Relaxed point defects in SeS3P2Br2Zn8 (P-4)

Each is one defect in a periodic cell, named by the atoms that it adds and removes. Nearby atoms may have rearranged, and its site needn't be the most stable one. Unless it was free, the lattice is the bulk crystal's, which may come from another functional.

One P vacancy (Br8P7S12Se4Zn32, charge +2, atomic moments summing to 0.5 μB), relaxed in r2SCAN:
63
Lattice="-11.202 0 0 0 -11.202 0 -5.601 -5.601 11.0655" pbc="T T T"
P -2.8 -8.406 0.015
Se -5.599 -11.187 0.065
Se -11.216 -5.611 0.075
Zn -4.3 -3.957 1.239
Zn -1.316 -1.654 1.243
Zn -4.265 -9.55 1.299
Zn -1.337 -7.27 1.305
Zn -9.909 -3.911 1.251
Zn -6.9 -1.679 1.264
Zn -10.415 -10.178 1.871
Zn -6.405 -6.638 1.869
Br -8.345 -11.167 2.769
Br -2.778 -11.196 2.775
Br -8.454 -5.63 2.782
Br -2.809 -5.611 2.767
S -11.203 -2.784 2.792
S -5.596 -2.815 2.795
S -5.596 -8.463 2.862
S -11.2 -8.339 2.869
Zn -9.988 -12.734 4.337
Zn -4.378 -12.696 4.283
Zn -12.42 -4.108 4.284
Zn -6.813 -4.059 4.345
Zn -12.457 -9.678 4.36
Zn -4.357 -7.106 4.351
Zn -6.839 -9.675 4.451
Zn -9.964 -7.121 4.453
P -11.18 -11.183 5.506
P -5.586 -11.225 5.547
S -2.807 -8.395 5.526
P -5.623 -5.609 5.513
S -8.401 -2.799 5.524
S -2.801 -2.806 5.462
S -8.404 -8.407 5.607
P -11.214 -5.575 5.556
Zn -12.725 -12.437 6.609
Zn -4.074 -4.368 6.629
Zn -7.141 -12.415 6.717
Zn -4.09 -9.947 6.704
Zn -12.727 -6.844 6.704
Zn -9.657 -4.382 6.723
Zn -9.705 -9.995 6.786
Zn -7.096 -6.817 6.773
S -13.941 -11.19 8.193
S -14.066 -5.611 8.209
Br -5.574 -14.054 8.278
Br -11.205 -13.929 8.278
S -8.383 -11.21 8.275
Br -11.216 -8.396 8.279
Br -5.589 -8.415 8.283
S -8.404 -5.592 8.265
Zn -12.187 -4.824 9.141
Zn -15.763 -12 9.206
Zn -7.277 -15.496 9.804
Zn -9.516 -12.5 9.819
Zn -12.865 -9.862 9.765
Zn -7.242 -9.889 9.807
Zn -15.147 -6.944 9.768
Zn -9.569 -6.896 9.795
Se -11.22 -11.202 10.994
P -8.414 -8.396 11.048
Se -5.592 -5.618 10.992
P -14 -8.4 11.058

One P vacancy (Br8P7S12Se4Zn32, charge -2, atomic moments summing to 0.5 μB), relaxed in r2SCAN:
63
Lattice="-11.202 0 0 0 -11.202 0 -5.601 -5.601 11.0655" pbc="T T T"
Se -11.195 -11.201 0.021
P -8.41 -8.368 0
P -2.788 -2.823 0.012
Se -11.168 -5.594 0.066
Zn -4.275 -9.594 1.235
Zn -6.885 -7.22 1.243
Zn -6.946 -1.605 1.242
Zn -9.876 -9.546 1.31
Zn -1.24 -7.334 1.323
Zn -4.312 -3.97 1.26
Zn -1.316 -1.65 1.319
Zn -9.948 -3.849 1.354
Br -2.892 -11.244 2.699
Br -8.329 -11.146 2.708
S -5.556 -8.372 2.773
Br -8.429 -5.598 2.781
Br -2.765 -5.602 2.773
S -5.658 -2.818 2.774
S -11.239 -8.557 2.925
S -11.149 -2.608 2.935
Zn -4.429 -12.72 4.281
Zn -6.797 -9.684 4.265
Zn -4.359 -7.089 4.339
Zn -6.86 -4.096 4.344
Zn -12.376 -4 4.346
Zn -10.037 -7.16 4.354
Zn -12.331 -9.958 4.792
Zn -10.26 -12.498 5.044
P -5.605 -11.191 5.52
S -8.37 -8.391 5.469
P -11.214 -5.586 5.536
P -5.609 -5.596 5.527
S -2.857 -2.801 5.466
S -2.836 -8.33 5.58
S -8.38 -2.861 5.595
Zn -12.681 -12.047 6.037
Zn -9.571 -10.413 6.091
Zn -7.135 -12.424 6.726
Zn -4.057 -9.984 6.723
Zn -7.096 -6.856 6.73
Zn -4.103 -4.35 6.721
Zn -12.725 -6.792 6.774
Zn -9.682 -4.404 6.776
S -13.905 -11.224 8.164
S -8.434 -11.188 8.226
Br -11.23 -8.413 8.237
Br -11.156 -14.023 8.295
Br -5.574 -13.98 8.289
Br -5.617 -8.418 8.295
S -8.382 -5.654 8.276
S -14.021 -5.545 8.276
Zn -12.849 -9.869 9.726
Zn -7.234 -15.522 9.807
Zn -12.805 -15.431 9.781
Zn -9.54 -12.528 9.76
Zn -15.08 -12.415 9.779
Zn -7.277 -9.981 9.83
Zn -9.591 -6.983 9.769
Zn -15.157 -6.883 9.809
Se -11.199 -11.191 11.02
Se -11.201 -5.612 11.017
P -8.374 -14 11.062
P -14.026 -8.416 11.056

One P vacancy (Br8P7S12Se4Zn32, charge -4, atomic moments summing to 0.4 μB), loosely relaxed in r2SCAN:
63
Lattice="-11.202 0 0 0 -11.202 0 -5.601 -5.601 11.0655" pbc="T T T"
Se -11.204 -11.2 0.034
P -8.397 -8.365 0.015
Se -11.177 -5.601 0.006
P -2.804 -2.825 0.043
Se -5.598 -0.006 0.002
Zn -4.212 -9.603 1.236
Zn -6.985 -1.602 1.241
Zn -9.873 -9.533 1.303
Zn -1.23 -7.31 1.287
Zn -6.908 -7.184 1.268
Zn -4.303 -4.012 1.281
Zn -9.961 -3.886 1.291
Zn -1.327 -1.661 1.328
Br -2.889 -11.265 2.725
Br -8.301 -11.126 2.699
S -5.499 -8.337 2.727
Br -2.769 -5.628 2.75
S -5.704 -2.86 2.741
S -11.258 -8.541 2.833
Br -8.416 -5.575 2.751
S -11.129 -2.658 2.842
Zn -4.513 -12.751 4.246
Zn -6.705 -9.636 4.228
Zn -4.321 -7.079 4.333
Zn -6.856 -4.151 4.343
Zn -10.165 -7.334 4.454
Zn -12.235 -3.836 4.483
Zn -10.345 -12.607 5.312
Zn -12.031 -9.831 5.255
S -8.265 -8.328 5.4
S -2.951 -2.855 5.414
P -5.632 -11.203 5.502
P -11.207 -5.599 5.55
P -5.587 -5.617 5.538
S -14.012 -8.303 5.589
S -8.377 -2.942 5.589
Zn -12.695 -12.16 5.929
Zn -9.659 -10.272 5.886
Zn -7.619 -12.05 6.372
Zn -3.729 -10.28 6.437
Zn -7.06 -6.863 6.761
Zn -12.762 -6.744 6.784
Zn -9.648 -4.464 6.789
Zn -4.14 -4.343 6.762
S -13.858 -11.292 8.23
Br -5.563 -13.99 8.287
S -8.536 -11.078 8.284
Br -5.631 -8.411 8.298
S -8.362 -5.678 8.309
S -14.036 -5.527 8.309
Br -11.111 -14.113 8.372
Br -11.281 -8.297 8.352
Zn -7.177 -15.489 9.769
Zn -12.8 -15.438 9.823
Zn -15.107 -12.463 9.763
Zn -9.515 -12.505 9.772
Zn -12.875 -9.888 9.761
Zn -7.276 -9.937 9.817
Zn -9.593 -6.969 9.823
Zn -15.222 -6.898 9.779
P -8.349 -14.003 11.035
Se -11.202 -11.2 11.028
P -14.048 -8.398 11.031

One Zn vacancy (Br8P8S12Se4Zn31, charge -2), relaxed in r2SCAN:
63
Lattice="-11.202 0 0 0 -11.202 0 -5.601 -5.601 11.0655" pbc="T T T"
Se -11.15 -11.133 0.075
P -8.576 -8.517 0.172
Zn -6.93 -7.343 1.13
Zn -1.241 -1.609 1.133
Zn -4.29 -9.572 1.252
Zn -1.182 -7.384 1.255
Zn -9.903 -3.973 1.252
Zn -4.288 -3.976 1.287
Zn -6.946 -1.603 1.302
Br -8.365 -11.243 2.793
Br -2.82 -11.199 2.784
S -11.147 -8.455 2.806
S -5.601 -8.405 2.789
Br -8.409 -5.551 2.791
Br -2.802 -5.589 2.784
S -11.213 -2.783 2.778
S -5.6 -2.801 2.805
Zn -9.949 -12.666 4.266
Zn -4.374 -12.698 4.318
Zn -6.86 -9.73 4.277
Zn -12.377 -9.614 4.312
Zn -10.077 -7.136 4.295
Zn -4.391 -7.121 4.315
Zn -12.421 -4.066 4.312
Zn -6.843 -4.105 4.313
S -2.804 -13.996 5.537
P -11.209 -11.198 5.507
P -5.597 -11.188 5.524
S -8.415 -8.402 5.509
S -2.81 -8.387 5.543
P -11.208 -5.575 5.535
P -5.602 -5.601 5.526
S -8.404 -2.796 5.52
Zn -12.696 -12.414 6.732
Zn -7.087 -12.442 6.729
Zn -9.677 -9.997 6.704
Zn -4.085 -9.974 6.735
Zn -12.748 -6.772 6.735
Zn -7.128 -6.834 6.711
Zn -9.684 -4.367 6.736
Zn -4.107 -4.374 6.76
Br -5.612 -14 8.248
S -8.388 -11.204 8.248
Br -11.17 -13.983 8.26
S -13.987 -11.194 8.258
Br -11.202 -8.394 8.253
Br -5.613 -8.411 8.261
S -14.017 -5.584 8.281
S -8.402 -5.61 8.252
Zn -9.543 -12.505 9.804
Zn -12.833 -9.888 9.812
Zn -7.225 -9.917 9.82
Zn -9.566 -6.897 9.812
Zn -7.197 -15.587 9.859
Zn -12.939 -15.415 9.893
Zn -15.011 -12.544 9.884
Zn -15.22 -6.84 9.88
P -8.383 -14.018 11.047
Se -11.216 -5.597 11.047
Se -16.788 -11.226 11.05
Se -11.191 -11.204 11.062
P -14.006 -8.389 11.057
P -8.411 -8.415 11.06

One Zn vacancy (Br8P8S12Se4Zn31, charge -1, atomic moments summing to 0.5 μB), relaxed in r2SCAN:
63
Lattice="-11.202 0 0 0 -11.202 0 -5.601 -5.601 11.0655" pbc="T T T"
Se -5.6 -5.615 0.013
Se -0.031 -5.615 0.017
P -2.788 -2.795 0.003
Se -5.611 -0.026 0.015
Se -11.097 -11.087 0.075
Zn -1.219 -1.573 1.156
Zn -4.295 -9.576 1.269
Zn -1.225 -7.382 1.296
Zn -6.92 -7.22 1.344
Zn -9.909 -3.962 1.251
Zn -4.271 -3.968 1.289
Zn -6.972 -1.62 1.333
Br -8.377 -11.214 2.774
Br -2.816 -11.208 2.778
S -11.1 -8.455 2.769
S -5.606 -8.416 2.819
Br -8.401 -5.588 2.79
Br -2.809 -5.6 2.79
S -11.205 -2.781 2.782
S -5.598 -2.809 2.808
Zn -9.949 -12.666 4.276
Zn -4.383 -12.7 4.322
Zn -6.883 -9.739 4.298
Zn -12.351 -9.626 4.271
Zn -10.089 -7.155 4.32
Zn -4.383 -7.119 4.341
Zn -12.421 -4.07 4.308
Zn -6.825 -4.088 4.337
S -8.402 -13.995 5.528
P -11.216 -11.201 5.508
P -5.597 -11.186 5.529
S -13.993 -8.407 5.521
S -8.423 -8.407 5.526
P -11.205 -5.573 5.535
P -5.611 -5.606 5.538
S -2.804 -2.796 5.526
Zn -12.712 -12.419 6.724
Zn -7.104 -12.419 6.725
Zn -9.695 -9.998 6.713
Zn -4.079 -9.971 6.73
Zn -12.731 -6.803 6.716
Zn -7.137 -6.837 6.723
Zn -9.678 -4.372 6.735
Zn -4.088 -4.378 6.728
Br -11.213 -14.009 8.285
Br -5.6 -13.998 8.257
S -13.999 -11.199 8.263
S -8.413 -11.215 8.257
Br -11.207 -8.4 8.269
Br -5.617 -8.421 8.263
S -14.035 -5.631 8.258
S -8.4 -5.601 8.262
Zn -12.848 -15.576 9.795
Zn -15.238 -12.48 9.776
Zn -9.55 -12.523 9.821
Zn -12.837 -9.895 9.817
Zn -7.246 -9.905 9.796
Zn -9.564 -6.909 9.8
Zn -7.201 -15.595 9.88
Zn -15.245 -6.875 9.868
P -13.905 -13.911 10.952
P -8.39 -14.03 11.063
P -14.011 -8.396 11.058

One interstitial Br atom (Br9P8S12Se4Zn32, charge +1), relaxed in r2SCAN:
65
Lattice="-11.202 0 0 0 -11.202 0 -5.601 -5.601 11.0655" pbc="T T T"
Se -0.023 -11.165 0.043
P -8.398 -8.371 0.042
P -2.783 -2.776 0.019
Se -5.613 -11.082 0.093
Se -11.134 -5.601 0.1
P -8.482 -2.766 0.066
Zn -6.928 -1.59 1.244
Zn -9.908 -9.534 1.283
Zn -4.311 -9.437 1.254
Zn -6.907 -7.18 1.278
Zn -1.319 -7.204 1.295
Zn -4.305 -3.933 1.253
Zn -1.29 -1.631 1.29
Zn -9.902 -3.945 1.369
Br -2.937 -11.206 2.68
S -11.233 -8.407 2.832
S -5.566 -8.303 2.804
Br -8.429 -5.596 2.829
Br -2.807 -5.586 2.78
S -5.655 -2.797 2.767
Br -8.431 -11.169 2.854
S -11.237 -2.786 2.868
Zn -12.643 -9.706 4.127
Zn -6.712 -9.678 4.243
Zn -9.861 -12.787 4.332
Zn -4.441 -12.742 4.284
Zn -12.459 -4.129 4.34
Zn -6.84 -4.101 4.294
Zn -10.069 -7.102 4.363
Zn -4.352 -7.081 4.37
P -11.605 -11.524 5.172
S -8.235 -8.26 5.414
P -5.574 -11.188 5.509
S -13.994 -8.391 5.545
P -5.605 -5.569 5.516
S -2.946 -2.924 5.462
S -8.365 -14.011 5.58
P -11.23 -5.588 5.589
Zn -12.969 -12.622 6.697
Zn -6.958 -12.522 6.738
Zn -4.077 -9.97 6.732
Br -11.1 -10.078 6.83
Zn -12.75 -6.771 6.82
Zn -7.058 -6.713 6.798
Zn -9.708 -4.368 6.773
Zn -4.167 -4.396 6.788
Zn -8.701 -9.778 6.919
Br -11.228 -13.919 8.231
Br -5.561 -14.01 8.315
S -14.013 -11.208 8.257
Br -5.594 -8.378 8.283
S -8.405 -5.564 8.297
S -14.064 -5.53 8.302
S -8.125 -11.313 8.387
Br -11.458 -7.914 8.74
Zn -12.854 -15.468 9.833
Zn -7.243 -15.469 9.83
Zn -15.144 -12.481 9.833
Zn -9.61 -12.468 9.824
Zn -15.183 -6.849 9.847
Zn -12.927 -9.858 9.858
Zn -7.105 -9.861 9.94
Zn -9.533 -6.781 9.936
Se -11.225 -11.146 11.042
P -8.391 -13.942 11.054

One interstitial Br atom (Br9P8S12Se4Zn32, charge -1), loosely relaxed in r2SCAN:
65
Lattice="-11.202 0 0 0 -11.202 0 -5.601 -5.601 11.0655" pbc="T T T"
Se -11.141 -11.201 0.039
Se -5.637 -11.21 0.035
Zn -10.169 -9.24 1.136
Zn -1.555 -7.031 1.107
Zn -9.868 -3.959 1.232
Zn -4.233 -4.043 1.174
Zn -6.758 -1.922 1.152
Zn -1.294 -1.663 1.249
Zn -4.312 -9.553 1.283
Zn -6.94 -7.254 1.279
Br -2.801 -11.217 2.747
S -11.602 -8.16 2.666
Br -8.192 -12.101 2.78
S -5.515 -8.314 2.829
Br -8.356 -5.529 2.786
Br -2.839 -5.525 2.796
S -5.454 -2.951 2.783
S -11.232 -2.872 2.781
Br -8.804 -9.2 3.212
Zn -12.413 -9.632 4.233
Zn -9.959 -12.79 4.294
Zn -4.372 -12.72 4.261
Zn -12.377 -4.162 4.333
Zn -9.873 -7.23 4.355
Zn -4.343 -7.059 4.374
Zn -6.799 -4.079 4.354
Zn -6.758 -9.469 4.54
P -11.114 -11.132 5.411
P -5.611 -11.209 5.478
S -13.99 -8.398 5.528
P -11.139 -5.683 5.519
S -13.935 -2.777 5.473
P -5.542 -5.542 5.595
S -8.411 -2.881 5.604
S -8.219 -8.237 6.029
Zn -12.622 -12.378 6.597
Zn -7.131 -12.434 6.683
Zn -4.084 -9.988 6.66
Zn -9.636 -9.943 6.722
Zn -12.682 -6.849 6.737
Zn -3.994 -4.313 6.719
Zn -9.673 -4.448 6.768
Zn -6.934 -6.651 7.014
S -13.966 -11.223 8.106
Br -11.253 -14.017 8.184
S -8.402 -11.233 8.231
S -13.954 -5.582 8.247
Br -5.59 -13.987 8.25
Br -11.199 -8.408 8.28
Br -5.467 -8.402 8.325
S -8.386 -5.505 8.384
Zn -9.644 -12.555 9.666
Zn -15.164 -12.433 9.662
Zn -12.817 -9.989 9.666
Zn -7.232 -9.873 9.714
Zn -12.873 -15.484 9.839
Zn -15.07 -6.886 9.823
Zn -9.576 -6.852 9.835
Zn -7.178 -15.452 9.891
P -13.952 -8.519 10.941
P -8.508 -13.987 10.986
P -14.056 -13.905 10.967
Se -11.203 -11.245 11
Se -5.606 -11.162 10.978
P -8.386 -8.395 11.005

One interstitial S atom (Br8P8S13Se4Zn32, charge -2), relaxed in r2SCAN:
65
Lattice="-11.202 0 0 0 -11.202 0 -5.601 -5.601 11.0655" pbc="T T T"
Se -5.67 -5.693 0.032
Se -11.113 -11.169 0.053
Zn -4.209 -9.603 1.225
Zn -1.495 -7.127 1.163
Zn -4.306 -4.024 1.158
Zn -9.877 -3.907 1.228
Zn -6.856 -1.805 1.223
Zn -1.284 -1.638 1.211
Zn -9.929 -9.304 1.329
Zn -7.074 -7.502 1.468
Br -8.343 -11.757 2.712
S -11.601 -8.312 2.714
Br -8.347 -5.266 2.719
Br -2.79 -11.277 2.758
S -5.318 -8.411 2.8
Br -2.818 -5.514 2.774
S -5.487 -2.852 2.776
S -11.244 -2.825 2.779
S -8.517 -8.609 3.071
Zn -9.946 -12.763 4.286
Zn -4.397 -12.681 4.299
Zn -12.443 -9.7 4.291
Zn -4.318 -7.089 4.348
Zn -12.365 -4.177 4.302
Zn -6.799 -4.072 4.295
Zn -6.929 -9.533 4.406
Zn -9.851 -7.33 4.378
P -11.143 -11.184 5.471
P -5.665 -11.157 5.468
P -11.097 -5.705 5.471
P -5.584 -5.587 5.534
S -13.961 -2.803 5.457
S -13.979 -8.404 5.551
S -8.387 -2.836 5.564
S -8.314 -8.37 6.145
Zn -12.691 -12.409 6.632
Zn -7.13 -12.411 6.708
Zn -4.133 -9.955 6.668
Zn -12.642 -6.854 6.71
Zn -9.636 -4.448 6.714
Zn -4.029 -4.362 6.665
Zn -9.704 -10.027 6.84
Zn -6.981 -6.733 6.943
S -13.992 -11.179 8.127
Br -11.217 -14.024 8.157
Br -5.577 -13.993 8.197
S -13.961 -5.607 8.181
S -8.412 -11.29 8.305
Br -11.236 -8.419 8.324
S -8.362 -5.513 8.348
Br -5.481 -8.405 8.351
Zn -12.826 -15.51 9.737
Zn -15.165 -12.442 9.664
Zn -7.12 -15.465 9.844
Zn -9.69 -12.549 9.771
Zn -12.828 -9.991 9.759
Zn -7.239 -9.916 9.767
Zn -9.552 -6.87 9.805
Zn -15.088 -6.847 9.804
P -14.034 -13.971 10.852
P -8.44 -14.007 10.948
Se -5.586 -11.188 11.021
P -13.973 -8.447 10.95
P -8.395 -8.407 11.015
Se -11.218 -5.617 11.062

One interstitial S atom (Br8P8S13Se4Zn32, charge -1, atomic moments summing to 0.7 μB), relaxed in r2SCAN:
65
Lattice="-11.202 0 0 0 -11.202 0 -5.601 -5.601 11.0655" pbc="T T T"
Se -11.137 -11.181 0.017
Se -5.637 -5.659 0.009
Se -0.004 -5.585 0.007
Se -5.587 -0.031 0.028
Zn -4.158 -9.625 1.22
Zn -1.477 -7.162 1.189
Zn -4.28 -4.005 1.204
Zn -9.891 -3.876 1.23
Zn -6.875 -1.786 1.235
Zn -1.292 -1.636 1.231
Zn -9.976 -9.43 1.363
Zn -6.904 -7.336 1.41
Br -8.384 -11.695 2.727
Br -8.343 -5.201 2.724
Br -2.784 -11.278 2.772
S -11.589 -8.381 2.759
S -5.25 -8.38 2.778
Br -2.8 -5.533 2.776
S -11.248 -2.813 2.787
S -5.51 -2.841 2.785
S -8.437 -8.477 2.931
Zn -6.823 -9.563 4.236
Zn -9.961 -7.258 4.233
Zn -9.966 -12.776 4.311
Zn -4.39 -12.695 4.308
Zn -12.386 -4.136 4.319
Zn -6.788 -4.055 4.332
Zn -12.487 -9.735 4.36
Zn -4.276 -7.084 4.384
P -5.651 -11.151 5.45
P -11.179 -11.224 5.505
P -11.119 -5.673 5.458
P -5.579 -5.596 5.54
S -2.785 -2.811 5.484
S -13.983 -8.416 5.618
S -8.39 -2.825 5.58
S -8.371 -8.409 5.863
Zn -12.704 -12.45 6.685
Zn -7.135 -12.38 6.686
Zn -4.128 -10.001 6.714
Zn -12.634 -6.83 6.725
Zn -9.643 -4.448 6.706
Zn -4.053 -4.365 6.709
Zn -9.716 -10.03 6.793
Zn -7.044 -6.791 6.826
Br -11.231 -14.049 8.224
Br -5.561 -13.975 8.221
S -14.016 -11.246 8.199
S -13.947 -5.578 8.218
S -8.405 -11.246 8.283
Br -11.215 -8.422 8.302
Br -5.555 -8.409 8.309
S -8.371 -5.579 8.299
Zn -12.807 -15.547 9.829
Zn -7.138 -15.488 9.776
Zn -15.205 -12.467 9.778
Zn -9.649 -12.54 9.756
Zn -12.851 -9.977 9.759
Zn -7.232 -9.909 9.778
Zn -15.106 -6.857 9.771
Zn -9.555 -6.894 9.799
P -8.41 -14.019 10.929
P -13.985 -8.427 10.948
P -14.011 -13.991 10.985
P -8.389 -8.406 11.029

One interstitial Se atom (Br8P8S12Se5Zn32, charge -2), loosely relaxed in r2SCAN:
65
Lattice="-11.202 0 0 0 -11.202 0 -5.601 -5.601 11.0655" pbc="T T T"
Se -11.143 -11.171 0.098
Se -5.661 -0.036 0.051
Zn -1.648 -7.066 1.063
Zn -9.899 -3.981 1.238
Zn -4.259 -4.041 1.173
Zn -6.786 -1.945 1.176
Zn -1.302 -1.661 1.243
Zn -4.36 -9.56 1.303
Zn -6.984 -7.274 1.341
Zn -10.085 -9.265 1.381
S -11.743 -8.152 2.631
Br -8.292 -12.041 2.677
Br -2.85 -11.246 2.754
Br -8.362 -5.498 2.791
Br -2.895 -5.517 2.817
S -11.261 -2.887 2.792
S -5.48 -2.947 2.798
S -5.558 -8.34 2.857
Se -9.029 -9.236 3.503
Zn -12.405 -9.615 4.233
Zn -9.989 -12.76 4.292
Zn -4.409 -12.723 4.293
Zn -12.394 -4.199 4.334
Zn -6.825 -4.097 4.349
Zn -4.391 -7.098 4.412
Zn -6.921 -9.513 4.503
Zn -9.823 -7.281 4.499
P -11.201 -11.169 5.454
P -5.652 -11.191 5.469
P -11.143 -5.704 5.543
S -2.773 -2.818 5.477
S -14.018 -8.406 5.568
P -5.57 -5.546 5.616
S -8.429 -2.865 5.585
S -8.134 -8.279 6.249
Zn -12.702 -12.419 6.624
Zn -7.133 -12.435 6.693
Zn -9.644 -9.965 6.661
Zn -4.124 -10.005 6.682
Zn -4.02 -4.334 6.746
Zn -12.696 -6.859 6.772
Zn -9.682 -4.44 6.769
Zn -6.914 -6.623 7.096
S -14.027 -11.262 8.145
Br -11.309 -14.044 8.193
S -8.44 -11.266 8.232
Br -5.607 -14.002 8.283
Br -11.233 -8.416 8.307
S -13.98 -5.588 8.283
Br -5.419 -8.409 8.4
S -8.403 -5.469 8.415
Zn -9.718 -12.556 9.651
Zn -15.195 -12.466 9.741
Zn -12.856 -10.004 9.667
Zn -7.265 -9.879 9.689
Zn -9.587 -6.85 9.837
Zn -12.909 -15.498 9.894
Zn -15.092 -6.878 9.893
Zn -7.188 -15.453 9.957
P -8.606 -14.004 10.955
P -14.088 -13.94 11.046
Se -11.248 -11.252 11.023
Se -5.666 -11.176 10.993
P -13.971 -8.542 10.96
P -8.401 -8.401 11.002

One interstitial Se atom (Br8P8S12Se5Zn32, charge -1, atomic moments summing to 0.7 μB), loosely relaxed in r2SCAN:
65
Lattice="-11.202 0 0 0 -11.202 0 -5.601 -5.601 11.0655" pbc="T T T"
Se -5.632 -11.213 0.036
P -8.457 -8.354 0.003
Se -11.172 -11.158 0.066
Zn -6.784 -1.881 1.128
Zn -1.573 -7.053 1.166
Zn -4.28 -4.002 1.208
Zn -4.31 -9.564 1.292
Zn -6.936 -7.275 1.329
Zn -9.909 -3.976 1.25
Zn -1.301 -1.648 1.25
Zn -10.051 -9.313 1.356
Br -8.516 -11.993 2.473
S -11.612 -8.172 2.728
Br -2.83 -11.223 2.78
S -5.502 -8.323 2.84
Br -8.393 -5.577 2.804
Br -2.891 -5.52 2.812
S -11.283 -2.894 2.798
S -5.544 -2.885 2.796
Se -8.896 -9.445 3.548
Zn -10.023 -12.773 4.304
Zn -4.389 -12.731 4.306
Zn -12.444 -9.643 4.302
Zn -9.949 -7.281 4.349
Zn -12.422 -4.189 4.344
Zn -6.836 -4.096 4.339
Zn -6.746 -9.556 4.446
Zn -4.359 -7.077 4.408
P -11.205 -11.183 5.488
P -5.612 -11.214 5.516
P -11.165 -5.693 5.531
S -13.983 -2.823 5.501
S -14.015 -8.397 5.587
P -5.574 -5.544 5.588
S -8.427 -2.834 5.553
S -8.281 -8.238 6.043
Zn -12.71 -12.426 6.66
Zn -7.144 -12.425 6.709
Zn -9.68 -9.972 6.726
Zn -4.109 -9.989 6.721
Zn -9.692 -4.426 6.736
Zn -12.697 -6.835 6.785
Zn -4.042 -4.341 6.762
Zn -6.991 -6.627 6.988
Br -11.265 -14.034 8.226
S -14.032 -11.264 8.181
Br -5.602 -13.993 8.28
S -8.43 -11.241 8.252
Br -11.234 -8.418 8.317
Br -5.53 -8.383 8.346
S -13.998 -5.594 8.296
S -8.414 -5.477 8.379
Zn -9.667 -12.542 9.717
Zn -12.841 -10.021 9.7
Zn -7.267 -9.883 9.742
Zn -15.194 -12.488 9.768
Zn -9.572 -6.856 9.829
Zn -12.895 -15.499 9.874
Zn -7.189 -15.443 9.894
Zn -15.126 -6.896 9.885
P -8.513 -13.987 11.008
Se -5.649 -11.182 11.015
P -13.982 -8.548 10.96
P -8.407 -8.391 11.029
Se -11.226 -11.241 11.054

One interstitial P atom (Br8P9S12Se4Zn32, charge +1), relaxed in r2SCAN:
65
Lattice="-11.202 0 0 0 -11.202 0 -5.601 -5.601 11.0655" pbc="T T T"
P -2.788 -8.389 0.041
Se -5.616 -5.587 0.034
P -8.404 -2.756 0.023
P -2.812 -2.807 0.024
Se -11.172 -11.16 0.076
Se -5.596 -11.216 0.327
P -8.39 -8.423 0.313
Zn -9.945 -3.925 1.223
Zn -1.32 -7.181 1.298
Zn -4.264 -3.998 1.311
Zn -1.287 -1.647 1.257
Zn -4.222 -9.469 1.413
Zn -6.844 -7.132 1.422
Zn -10.021 -9.556 1.5
Zn -6.919 -1.828 1.456
Br -2.801 -11.239 2.79
Br -8.492 -5.596 2.774
S -11.223 -2.818 2.817
Br -8.435 -11.229 2.881
S -5.619 -8.407 2.893
S -11.28 -8.291 2.917
Br -2.815 -5.607 2.85
S -5.538 -2.891 2.903
Zn -12.475 -9.721 4.291
Zn -12.435 -4.094 4.34
Zn -6.914 -4.147 4.29
Zn -10.024 -12.738 4.36
Zn -4.393 -12.706 4.372
Zn -6.864 -9.718 4.397
Zn -4.427 -7.146 4.441
Zn -9.984 -7.1 4.452
P -11.225 -11.171 5.505
S -2.881 -8.554 5.501
P -5.765 -5.651 5.509
S -8.397 -2.814 5.508
S -14.011 -14.001 5.555
P -5.631 -11.232 5.578
S -8.437 -8.427 5.593
P -11.228 -5.565 5.63
Zn -12.737 -7.026 6.561
Zn -4.258 -4.347 6.568
Zn -12.792 -12.31 6.678
Zn -9.57 -4.411 6.719
Zn -7.148 -12.447 6.764
Zn -9.723 -10.007 6.769
Zn -7.122 -6.906 6.848
Zn -4.192 -10.018 6.867
S -14.281 -5.883 7.842
Br -11.028 -13.803 8.093
Br -5.561 -14.032 8.326
S -14.01 -11.244 8.338
S -8.41 -11.201 8.287
Br -11.233 -8.377 8.31
Br -5.637 -8.43 8.322
S -8.41 -5.599 8.339
Zn -12.572 -4.454 8.282
Zn -12.863 -9.868 9.837
Zn -7.201 -9.854 9.761
Zn -9.597 -6.908 9.838
Zn -7.208 -15.492 9.861
Zn -15.115 -12.612 9.864
Zn -9.5 -12.422 9.914
Zn -14.669 -6.375 10.163
P -13.085 -15.79 10.499
Se -16.778 -11.233 11.056
